Relaxed structures: Fm-3m Pt(111) on P6/mmm AlB2(10-11)

9 cells of Pt(111) on 5 of AlB2(10-11), with [1-10] along [10-1-2]; the film is strained by +3.3% and −0.2% in the plane and −1.9% along its normal. The learned potential PET-MAD placed the film on the substrate, for up to three pairs of terminations. DFT then relaxed up to 6 Å on each side of the interface, with the rest of the substrate held and the rest of the film rigid, and the same atoms of each slab alone.

The interface (Al30B60Pt54), relaxed in r2SCAN+rVV10:
144
Lattice="0 8.332 0 -7.4708 -4.166 0 0 0 38.4" pbc="T T F"
B -4.485 -2.188 7.416
B -5.979 1.978 7.416
B -2.991 1.978 7.416
B -0.003 1.978 7.416
B -1.497 6.144 7.416
Al -4.488 0.308 7.559
Al -1.5 0.308 7.559
Al -5.982 4.474 7.559
Al -2.994 4.474 7.559
Al -0.006 4.474 7.559
B -5.979 -1.579 7.928
B -2.991 -1.579 7.928
B -4.485 2.587 7.928
B -1.496 2.587 7.928
B -0.002 6.753 7.928
B -5.974 -0.496 9.306
B -2.985 -0.496 9.306
B -7.468 3.67 9.306
B -4.48 3.67 9.306
B -1.491 3.67 9.306
Al -4.482 -2.272 9.645
Al -5.977 1.894 9.645
Al -2.988 1.894 9.645
Al 0 1.894 9.645
Al -1.494 6.06 9.645
B -7.469 0.055 9.953
B -4.48 0.055 9.953
B -1.492 0.055 9.953
B -5.974 4.221 9.953
B -2.986 4.221 9.953
B -5.976 -3.01 11.293
B -7.47 1.156 11.293
B -4.481 1.156 11.293
B -1.493 1.156 11.293
B -2.987 5.322 11.293
Al -5.977 -0.657 11.638
Al -2.988 -0.657 11.638
Al -4.482 3.509 11.638
Al -1.494 3.509 11.638
Al 0 7.675 11.638
B -4.482 -2.472 11.976
B -5.977 1.694 11.976
B -2.988 1.694 11.976
B 0 1.694 11.976
B -1.494 5.86 11.976
B -4.482 -1.4 13.328
B -5.977 2.766 13.328
B -2.988 2.766 13.328
B 0 2.766 13.328
B -1.494 6.932 13.328
Al -5.968 -3.188 13.65
Al -4.488 0.948 13.633
Al -1.498 0.941 13.63
Al -2.991 5.151 13.673
Al -0.019 5.151 13.653
B -2.989 -0.872 13.972
B -5.983 -0.839 13.976
B -7.465 3.324 13.975
B -4.468 3.354 13.988
B -1.508 3.356 13.989
B -2.991 0.226 15.249
B -7.465 -3.925 15.297
B -5.989 0.247 15.297
B -1.515 4.45 15.342
B -4.462 4.451 15.341
Al -5.96 2.622 15.663
Al -2.993 2.585 15.656
Al -0.029 2.615 15.652
Al -4.48 -1.549 15.767
Al -1.499 6.788 15.78
B -4.47 0.767 15.933
B -1.514 0.766 15.93
B -5.966 4.981 15.965
B -0.017 4.986 15.973
B -2.986 5.002 16.136
B -4.459 1.882 17.212
B -1.525 1.876 17.211
B -5.991 -2.279 17.332
B -7.46 1.883 17.359
B -2.989 6.23 17.466
Al -7.302 -4.072 17.71
Al -6.142 0.09 17.698
Al -3.006 0.082 17.766
Al -4.468 4.085 17.789
Al -1.512 4.073 17.786
B -5.917 2.376 17.888
B -0.058 2.365 17.868
B -2.992 2.27 18.061
B -4.586 -1.676 18.166
B -1.388 6.678 18.19
Pt -2.985 3.697 19.745
Pt -5.569 5.205 19.712
Pt -0.367 5.183 19.678
Pt -5.233 -0.36 19.841
Pt -2.975 6.371 19.798
Pt -0.675 -0.348 19.881
Pt -0.382 2.482 19.919
Pt -2.974 1.072 19.982
Pt -5.576 2.497 19.954
Pt -7.107 -3.156 22.117
Pt -4.6 -1.77 22.139
Pt -7.079 -0.304 22.116
Pt -4.599 3.843 22.139
Pt -2.115 5.179 22.088
Pt -2.207 -0.352 22.189
Pt -4.68 1.076 22.175
Pt -7.183 2.44 22.178
Pt -2.092 2.442 22.189
Pt -6.262 -1.73 24.346
Pt -3.8 -0.337 24.388
Pt -1.261 1.036 24.38
Pt -6.272 1.054 24.387
Pt -3.761 2.44 24.382
Pt -6.251 3.832 24.373
Pt -1.269 3.835 24.368
Pt -3.756 5.207 24.378
Pt -1.303 6.598 24.384
Pt -5.377 -0.316 26.581
Pt -2.887 1.072 26.581
Pt -5.377 2.461 26.581
Pt -0.397 2.461 26.581
Pt -2.887 3.85 26.581
Pt -5.377 5.238 26.581
Pt -0.397 5.238 26.581
Pt -2.887 6.627 26.581
Pt -0.397 8.015 26.581
Pt -7.019 -3.092 28.783
Pt -4.529 -1.703 28.783
Pt -7.019 -0.314 28.783
Pt -2.039 -0.314 28.783
Pt -4.529 1.074 28.783
Pt -7.019 2.463 28.783
Pt -2.039 2.463 28.783
Pt -4.529 3.852 28.783
Pt -2.039 5.24 28.783
Pt -6.173 -1.699 31.026
Pt -3.683 -0.31 31.026
Pt -6.173 1.078 31.026
Pt -1.193 1.078 31.026
Pt -3.683 2.467 31.026
Pt -6.173 3.856 31.026
Pt -1.193 3.856 31.026
Pt -3.683 5.244 31.026
Pt -1.193 6.633 31.026

The strained slab of Fm-3m Pt(111) alone (Pt54), relaxed in r2SCAN+rVV10:
54
Lattice="0 8.332 0 -7.4708 -4.166 0 0 0 25.6" pbc="T T F"
Pt -5.517 -0.39 7.265
Pt -3.028 0.998 7.265
Pt -5.518 2.386 7.265
Pt -0.538 2.386 7.265
Pt -3.027 3.775 7.265
Pt -5.518 5.164 7.265
Pt -0.536 5.164 7.264
Pt -3.027 6.553 7.265
Pt -0.537 7.941 7.265
Pt -7.136 -3.166 9.513
Pt -4.646 -1.777 9.514
Pt -7.136 -0.388 9.513
Pt -2.156 -0.388 9.513
Pt -4.646 1.001 9.514
Pt -7.136 2.389 9.514
Pt -2.156 2.389 9.514
Pt -4.646 3.778 9.513
Pt -2.155 5.166 9.514
Pt -6.269 -1.771 11.705
Pt -3.779 -0.382 11.705
Pt -6.269 1.007 11.705
Pt -1.289 1.006 11.705
Pt -3.779 2.395 11.705
Pt -6.269 3.784 11.705
Pt -1.289 3.784 11.705
Pt -3.779 5.172 11.705
Pt -1.289 6.561 11.705
Pt -5.402 -0.353 13.9
Pt -2.912 1.035 13.9
Pt -5.402 2.424 13.9
Pt -0.421 2.424 13.9
Pt -2.912 3.813 13.9
Pt -5.402 5.201 13.9
Pt -0.421 5.201 13.9
Pt -2.912 6.59 13.9
Pt -0.421 7.978 13.9
Pt -7.044 -3.129 16.103
Pt -4.554 -1.74 16.103
Pt -7.044 -0.351 16.103
Pt -2.064 -0.351 16.103
Pt -4.554 1.037 16.103
Pt -7.044 2.426 16.103
Pt -2.064 2.426 16.103
Pt -4.554 3.815 16.103
Pt -2.064 5.203 16.103
Pt -6.198 -1.736 18.346
Pt -3.708 -0.347 18.346
Pt -6.198 1.041 18.346
Pt -1.218 1.041 18.346
Pt -3.708 2.43 18.346
Pt -6.198 3.819 18.346
Pt -1.218 3.819 18.346
Pt -3.708 5.207 18.346
Pt -1.218 6.596 18.346
